Relaxed surfaces of BeMg15O16 (Cm)

Miller indices refer to the conventional cell with roughly a = 10.2 Å, b = 5.9 Å, c = 10.2 Å, beta = 109.4°. A slab's termination, or an adsorbate's site, needn't be the most stable one. Unless it was free, the lattice is the bulk crystal's, which may come from another functional.

A (111) slab (3 Be, 45 Mg and 48 O atoms), relaxed in r2SCAN with the first 32 atoms held:
96
Lattice="5.9468 0 0 -0.0116 11.8453 0 0 0 24.9033" pbc="T T F"
O 1.409 1.35 11.408
O 4.377 1.56 11.372
Mg 5.921 2.922 11.377
Mg 2.968 2.979 11.384
O 1.49 4.407 11.354
O 4.448 4.447 11.369
Mg 2.961 5.935 11.375
Mg 5.937 5.939 11.383
O 1.464 7.417 11.363
O 4.449 7.39 11.362
Mg 2.96 8.869 11.36
Mg 5.905 8.922 11.379
O 4.393 10.307 11.366
O 1.394 10.497 11.409
Mg 3.083 11.835 11.375
Be 0.53 11.826 11.741
O 0.051 11.843 13.325
Mg 4.482 1.475 13.427
O 2.971 8.878 13.39
Mg 4.448 10.318 13.428
Mg 1.533 1.507 13.514
O 0.01 2.956 13.467
O 2.973 2.965 13.469
Mg 1.486 4.453 13.475
Mg 4.458 4.453 13.471
O 2.974 5.927 13.47
O 5.931 5.93 13.47
Mg 1.514 7.43 13.505
Mg 4.433 7.443 13.475
O 0.008 8.891 13.479
Mg 1.556 10.3 13.549
O 3.006 11.837 13.488
O 1.377 1.381 7.142
O 1.452 10.343 7.146
O 4.411 10.387 7.131
Mg 2.91 0.06 7.179
O 4.372 1.61 7.243
Mg 0.154 2.952 7.16
O 1.345 4.55 7.163
Mg 2.884 5.86 7.185
Mg 5.899 5.953 7.204
O 1.443 7.424 7.163
O 4.411 7.371 7.151
Mg 2.926 8.896 7.189
Mg 5.915 8.894 7.186
Mg 5.903 11.817 7.182
O 4.352 4.304 7.252
Be 3.569 2.941 7.583
Mg 1.463 1.434 9.204
O 3.011 2.951 9.164
Mg 1.48 4.434 9.206
O 5.92 11.826 9.227
O 2.966 0.003 9.297
Mg 4.523 1.412 9.342
O 0.031 2.95 9.314
Mg 4.483 4.471 9.309
O 2.948 5.919 9.293
O 5.913 5.936 9.301
Mg 1.453 7.413 9.254
Mg 4.423 7.412 9.258
O 2.93 8.895 9.292
O 5.915 8.889 9.288
Mg 1.436 10.401 9.256
Mg 4.455 10.39 9.29
Mg 0.136 8.881 15.547
Mg 0.021 0.018 15.555
O 4.487 1.447 15.559
O 1.502 1.485 15.577
Mg 0.012 2.965 15.56
Mg 2.988 2.966 15.56
O 1.495 4.432 15.582
O 4.461 4.463 15.58
Mg 0.008 5.904 15.55
Mg 2.95 5.96 15.557
O 1.43 7.335 15.575
O 4.403 7.532 15.611
O 4.415 10.245 15.6
O 1.425 10.444 15.571
Mg 2.968 11.809 15.556
Be 3.539 8.886 15.905
O 3.077 8.892 17.488
Mg 1.507 1.484 17.649
Mg 4.479 1.487 17.645
Mg 1.498 4.44 17.648
Mg 4.47 4.437 17.649
Mg 1.528 7.398 17.577
Mg 1.53 10.371 17.577
O 0.025 0.01 17.695
O 0.011 2.959 17.696
O 2.991 2.957 17.694
O 0.011 5.914 17.699
O 2.998 5.94 17.714
Mg 4.532 7.364 17.685
O 0.067 8.887 17.731
Mg 4.536 10.405 17.684
O 3.001 11.83 17.707

A (010) slab (4 Be, 60 Mg and 64 O atoms), relaxed in r2SCAN:
128
Lattice="10.2602 0 0 3.4285 9.7294 0 0 0 26.2673" pbc="T T F"
O 9.395 1.238 7.281
O 6.025 6.1 7.256
O 9.418 8.504 7.274
Mg 11.066 2.375 7.39
Mg 4.199 4.951 7.433
Mg 7.717 7.299 7.367
Mg 11.118 9.721 7.372
O 2.413 3.751 7.49
O 1.682 1.214 8.723
O 6.85 1.179 8.706
Mg 8.568 2.351 8.746
O 5.07 3.695 8.699
Mg 6.791 4.951 8.712
O 8.545 6.113 8.712
O 3.602 6.188 8.745
Mg 5.247 7.25 8.736
Mg 10.259 7.312 8.703
O 6.868 8.485 8.749
O 11.966 8.556 8.719
Mg 8.627 9.64 8.748
Mg 10.181 0.074 8.806
Mg 3.383 2.49 8.75
O 10.395 3.612 8.787
Be 1.631 4.216 8.828
Mg 5.988 2.442 10.04
O 7.694 3.661 10.034
Mg 12.795 7.207 9.985
Mg 2.56 0.019 10.124
O 4.287 1.229 10.066
Mg 9.436 4.874 10.059
O 11.111 6.079 10.093
Mg 7.733 0.014 10.231
O 9.369 1.248 10.203
O 2.486 3.696 10.156
Mg 4.254 4.906 10.199
O 6.018 6.086 10.24
Mg 7.727 7.292 10.229
O 9.445 8.515 10.238
Mg 11.071 2.327 10.304
O 4.218 8.571 10.27
O 5.106 3.649 11.648
Mg 10.268 7.284 11.636
O 12.128 8.541 11.646
Be 3.401 9.052 11.633
Mg 5.147 0.009 11.669
O 6.842 1.223 11.653
O 1.827 1.279 11.659
Mg 3.451 2.435 11.651
Mg 8.578 2.389 11.686
O 10.257 3.634 11.671
Mg 6.867 4.853 11.651
Mg 11.925 4.897 11.658
O 3.417 6.053 11.669
O 8.558 6.07 11.651
Mg 5.169 7.253 11.668
O 6.855 8.522 11.664
O 11.083 6.129 13.046
O 4.206 8.559 12.981
Mg 2.541 0.018 13.08
O 4.292 1.228 13.113
Mg 0.823 2.327 13.106
Mg 6.005 2.435 13.112
O 7.713 3.658 13.116
Mg 9.456 4.878 13.108
Mg 7.741 0.014 13.159
O 9.369 1.264 13.222
Mg 4.255 4.883 13.187
O 6.007 6.092 13.154
Mg 2.537 7.192 13.161
Mg 7.719 7.3 13.155
O 9.427 8.523 13.151
O 2.491 3.694 13.286
Mg 10.21 0.032 14.609
O 1.703 1.188 14.598
O 6.844 1.206 14.617
Mg 3.455 2.388 14.599
Mg 8.553 2.419 14.632
O 5.141 3.657 14.603
O 10.414 3.676 14.621
Be 1.687 4.187 14.635
Mg 6.861 4.873 14.598
O 3.541 6.144 14.608
O 8.556 6.088 14.614
Mg 5.165 7.3 14.616
Mg 10.292 7.254 14.582
O 6.82 8.513 14.62
O 11.971 8.498 14.596
Mg 8.581 9.718 14.616
O 4.303 1.222 16.027
Mg 6.013 2.427 16.038
O 2.504 3.706 15.997
O 7.731 3.65 16.029
Mg 9.447 4.878 16.036
Mg 12.785 7.191 15.963
Mg 2.54 0.041 16.068
Mg 4.274 4.884 16.143
O 11.083 6.113 16.064
O 4.2 8.56 16.111
Mg 7.722 0.01 16.209
O 9.397 1.215 16.174
O 6.001 6.094 16.202
Mg 7.703 7.307 16.228
O 9.408 8.526 16.233
Mg 11.081 2.342 16.283
Be 3.345 9.08 17.439
O 1.888 1.323 17.522
Mg 3.533 2.385 17.531
O 5.154 3.62 17.518
O 10.251 3.691 17.548
Mg 6.912 4.775 17.52
Mg 11.895 4.939 17.461
O 3.397 6.079 17.544
Mg 10.283 7.216 17.522
Mg 5.098 7.355 17.517
O 12.109 8.477 17.481
Mg 5.077 0.086 17.555
O 6.831 1.248 17.555
Mg 8.545 2.448 17.564
O 8.565 6.044 17.562
O 6.784 8.56 17.568
Mg 2.485 0.086 18.834
O 4.127 8.616 18.778
Mg 6.003 2.434 18.9
Mg 9.404 4.856 18.895
Mg 12.78 7.24 18.877
O 4.31 1.235 19.012
O 7.704 3.639 18.994
O 11.109 6.103 18.986

A (111) slab (3 Be, 45 Mg and 48 O atoms), relaxed in r2SCAN with the first 32 atoms held:
96
Lattice="5.9468 0 0 -0.0116 11.8453 0 0 0 25.3194" pbc="T T F"
O 2.928 2.954 11.42
O 0.008 5.919 11.354
O 2.931 0.003 11.5
O 5.888 0.007 11.5
Mg 1.471 1.507 11.535
Mg 4.39 1.519 11.504
O 5.912 2.968 11.509
Mg 4.405 4.395 11.458
O 2.963 5.914 11.517
Mg 1.479 7.429 11.544
Mg 4.427 7.397 11.456
O 2.919 8.887 11.498
O 5.902 8.878 11.497
Mg 1.432 10.375 11.504
Mg 4.403 10.375 11.501
Mg 1.513 4.377 11.579
Mg 2.916 0.038 13.603
O 1.404 1.422 13.59
O 4.352 1.612 13.633
Mg 0.094 2.95 13.599
O 4.355 4.311 13.632
O 1.376 4.521 13.596
Mg 2.92 5.882 13.601
Mg 5.914 5.94 13.608
O 1.447 7.408 13.594
O 4.436 7.368 13.578
Mg 2.937 8.9 13.607
Mg 5.907 8.896 13.599
O 1.449 10.351 13.586
O 4.41 10.378 13.587
Mg 5.906 11.83 13.584
Be 3.488 2.942 13.965
O 5.903 5.924 7.093
Mg 1.425 1.492 7.315
Mg 4.404 1.492 7.317
O 2.898 2.972 7.288
O 5.896 2.963 7.297
Mg 1.407 4.49 7.297
Mg 4.448 4.483 7.341
O 2.926 5.923 7.312
Mg 1.402 7.354 7.305
Mg 4.439 7.361 7.346
O 2.886 8.874 7.3
O 5.884 8.881 7.309
Mg 1.414 10.352 7.32
Mg 4.391 10.354 7.323
O 2.903 11.844 7.283
O 5.88 11.842 7.277
Mg 2.922 0.008 9.383
Mg 5.891 0.01 9.386
O 1.427 1.495 9.411
O 4.411 1.469 9.406
Mg 2.924 2.951 9.364
Mg 5.872 2.999 9.384
O 4.366 4.388 9.406
O 1.352 4.575 9.449
Mg 3.048 5.915 9.379
O 4.34 7.466 9.419
Mg 5.854 8.844 9.387
Mg 2.915 8.897 9.376
O 1.42 10.344 9.424
O 4.394 10.377 9.418
O 1.342 7.262 9.457
Be 0.482 5.903 9.769
O 3.004 2.972 15.54
Mg 1.531 1.519 15.598
Mg 1.462 4.45 15.643
Mg 1.49 10.327 15.647
O 2.996 0.005 15.682
O 0.006 2.955 15.697
Mg 4.467 4.475 15.731
O 2.936 5.917 15.702
O 5.908 5.93 15.703
Mg 1.439 7.402 15.69
Mg 4.418 7.403 15.692
O 2.923 8.866 15.684
O 5.906 8.891 15.692
Mg 4.429 10.355 15.745
Mg 4.496 1.449 15.784
O 0.03 11.843 15.827
Be 0.624 0.012 17.387
O 1.415 1.369 17.705
O 1.379 10.505 17.732
O 4.333 1.598 17.802
Mg 5.886 2.906 17.772
Mg 2.937 2.99 17.767
O 1.461 4.399 17.801
O 4.425 4.456 17.804
Mg 2.938 5.925 17.772
Mg 5.905 5.933 17.781
O 1.431 7.432 17.832
O 4.412 7.379 17.813
Mg 2.918 8.851 17.769
Mg 5.847 8.949 17.784
O 4.311 10.255 17.81
Mg 3.12 11.842 17.804

A (10-1) slab (3 Be, 45 Mg and 48 O atoms), relaxed in r2SCAN with the first 32 atoms held:
96
Lattice="5.9194 0 0 0 11.8884 0 0 0 24.9299" pbc="T T F"
O 1.473 1.47 11.358
O 4.446 1.47 11.358
Mg 0 2.948 11.364
Mg 2.96 2.936 11.365
O 1.481 4.439 11.37
O 4.438 4.439 11.37
Mg 0 5.905 11.365
Mg 2.96 5.859 11.386
O 1.607 7.485 11.417
O 4.312 7.485 11.417
Mg 0 8.953 11.402
O 1.429 10.441 11.38
O 4.491 10.441 11.38
Mg 2.96 11.815 11.376
Mg 0 11.884 11.387
Be 2.96 8.369 11.774
O 2.96 8.831 13.326
O 0 5.911 13.364
Mg 1.479 10.36 13.428
Mg 4.44 10.36 13.428
Mg 1.478 1.446 13.465
Mg 4.441 1.446 13.465
O 0 2.941 13.482
O 2.96 2.963 13.509
Mg 1.446 4.451 13.49
Mg 4.473 4.451 13.49
O 2.96 5.884 13.507
O 0 8.869 13.477
O 0 11.869 13.485
O 2.96 11.854 13.472
Mg 1.426 7.338 13.571
Mg 4.494 7.338 13.571
Mg 0 2.857 7.147
O 1.481 7.444 7.143
O 4.438 7.444 7.143
Mg 2.96 0.114 7.185
O 1.546 1.565 7.17
O 4.374 1.565 7.17
Mg 2.96 3.003 7.173
O 1.478 4.496 7.162
O 4.442 4.496 7.162
Mg 0 5.921 7.192
Mg 2.96 5.947 7.189
Mg 0 8.848 7.215
Mg 2.96 8.921 7.202
O 1.362 10.453 7.231
O 4.558 10.453 7.231
Be 0 11.326 7.567
O 0 11.818 9.14
Mg 1.481 1.471 9.195
Mg 4.438 1.471 9.195
Mg 1.479 4.433 9.241
Mg 4.441 4.433 9.241
O 2.96 8.9 9.201
O 0 2.959 9.289
O 2.96 2.987 9.309
O 2.96 5.944 9.302
O 0 5.968 9.329
Mg 1.513 7.445 9.28
Mg 4.407 7.445 9.28
O 0 8.871 9.33
O 2.96 11.867 9.293
Mg 1.535 10.344 9.355
Mg 4.384 10.344 9.355
Mg 0 11.815 15.549
O 1.482 1.455 15.592
O 4.437 1.455 15.592
Mg 0 2.869 15.564
Mg 2.96 2.903 15.566
O 1.36 4.493 15.627
O 4.559 4.493 15.627
Mg 2.96 5.961 15.579
O 1.528 7.436 15.584
O 4.391 7.436 15.584
Mg 0 8.828 15.561
Mg 2.96 8.893 15.563
O 1.489 10.356 15.564
O 4.431 10.356 15.564
Mg 2.96 11.834 15.554
Be 0 5.417 15.935
O 0 5.833 17.52
Mg 1.485 7.394 17.59
Mg 4.435 7.394 17.59
Mg 1.476 1.406 17.659
Mg 4.444 1.406 17.659
O 0 2.915 17.745
O 2.96 2.928 17.682
Mg 1.508 4.375 17.697
Mg 4.412 4.375 17.697
O 2.96 5.875 17.733
O 0 8.841 17.711
O 2.96 8.876 17.717
Mg 1.482 10.339 17.65
Mg 4.438 10.339 17.65
O 0 11.824 17.696
O 2.96 11.843 17.707

A (112) slab (4 Be, 60 Mg and 64 O atoms), relaxed in r2SCAN with the first 64 atoms held:
128
Lattice="5.9468 0 0 2.9345 15.3889 0 0 0 29.1277" pbc="T T F"
Mg 5.921 2.81 11.522
Mg 2.968 2.863 11.544
Mg 7.379 10.58 11.544
Mg 4.46 10.56 11.57
O 1.49 4.245 11.904
O 4.448 4.28 11.93
O 2.954 11.973 11.942
O 5.918 11.984 11.853
Mg 2.961 5.71 12.341
Mg 5.937 5.711 12.349
Mg 7.394 13.36 12.282
Mg 4.502 13.309 12.394
O 2.997 14.855 12.598
O 1.464 7.139 12.734
O 4.449 7.114 12.725
O 5.952 14.805 12.754
Mg 4.482 0.86 13.099
Mg 2.96 8.537 13.126
Mg 1.533 0.866 13.192
Mg 5.905 8.583 13.159
O 2.973 2.282 13.546
O 5.957 2.274 13.542
O 4.393 9.919 13.523
O 7.341 10.09 13.617
Mg 3.083 11.386 13.949
Mg 1.486 3.711 13.957
Mg 4.458 3.713 13.954
Be 6.477 11.278 14.299
O 2.974 5.131 14.354
O 5.931 5.134 14.355
O 7.344 12.687 14.351
O 4.365 12.898 14.374
Mg 1.514 6.568 14.798
Mg 4.433 6.588 14.772
Mg 5.909 14.207 14.75
Mg 2.957 14.26 14.773
O 4.491 0.253 15.133
O 2.971 7.992 15.082
O 1.502 0.288 15.158
O 5.955 7.981 15.171
Mg 4.448 9.368 15.511
Mg 2.991 1.719 15.578
Mg 5.962 1.718 15.57
Mg 7.503 9.317 15.622
O 5.998 10.862 15.827
O 1.503 3.122 15.954
O 4.465 3.147 15.962
O 3.006 10.813 15.982
Mg 4.47 12.256 16.328
Mg 5.961 4.545 16.354
Mg 2.959 4.591 16.387
Mg 7.468 12.263 16.421
O 1.447 5.927 16.752
O 4.395 6.098 16.846
O 2.962 13.678 16.774
O 5.945 13.67 16.771
Mg 6.084 7.394 17.177
Mg 4.446 15.109 17.182
Mg 7.421 15.108 17.186
Be 3.531 7.286 17.527
O 2.985 1.142 17.584
O 5.975 1.139 17.583
O 4.398 8.695 17.58
O 7.366 8.906 17.603
O 4.4 2.973 7.315
Mg 5.917 4.177 7.624
O 1.367 5.524 7.897
Be 3.554 4.085 7.961
O 4.359 5.501 7.983
Mg 2.877 6.857 8.32
Mg 5.894 6.922 8.356
O 4.414 8.329 8.703
O 7.389 8.324 8.703
Mg 4.518 2.265 9.136
Mg 2.93 9.732 9.132
Mg 5.911 9.725 9.125
O 3.066 3.621 9.444
O 7.398 11.123 9.482
O 4.409 11.182 9.48
O 5.923 3.547 9.582
Mg 1.498 4.816 9.862
Mg 5.907 12.507 9.896
Mg 2.894 12.596 9.931
Mg 4.481 4.973 10.016
O 7.305 13.895 10.259
O 2.94 6.329 10.363
O 5.923 6.341 10.366
O 4.348 14.069 10.415
Mg 4.423 7.745 10.72
Mg 7.401 7.722 10.719
Mg 6.012 15.314 10.74
O 4.358 1.474 11.016
Be 3.557 15.256 11.108
O 1.43 1.23 11.205
O 2.927 9.158 11.165
O 5.919 9.151 11.16
Mg 1.507 2.671 17.886
Mg 2.964 10.188 17.948
Mg 5.944 10.245 17.96
Mg 4.478 2.606 18.183
O 2.98 4.031 18.416
O 5.989 4.016 18.387
O 4.473 11.627 18.355
O 7.433 11.639 18.379
Mg 1.531 5.443 18.698
Mg 4.537 5.367 18.797
Mg 2.98 13.03 18.773
Mg 5.941 13.037 18.773
O 3.076 6.878 19.045
O 7.427 14.403 19.138
O 4.453 14.55 19.198
O 6.012 6.815 19.261
Mg 7.474 8.265 19.51
Mg 3.096 0.388 19.596
Mg 5.884 0.388 19.592
Mg 4.531 8.268 19.627
O 4.489 1.761 20.04
O 2.998 9.616 20.033
O 5.954 9.643 20.025
Mg 7.44 11.033 20.366
Mg 4.465 11.069 20.386
O 2.984 12.424 20.802
O 5.937 12.428 20.808
Mg 7.43 13.757 21.184
Mg 4.456 13.959 21.247
O 2.908 15.171 21.573
O 6.001 15.171 21.575
Mg 4.493 1.01 21.799
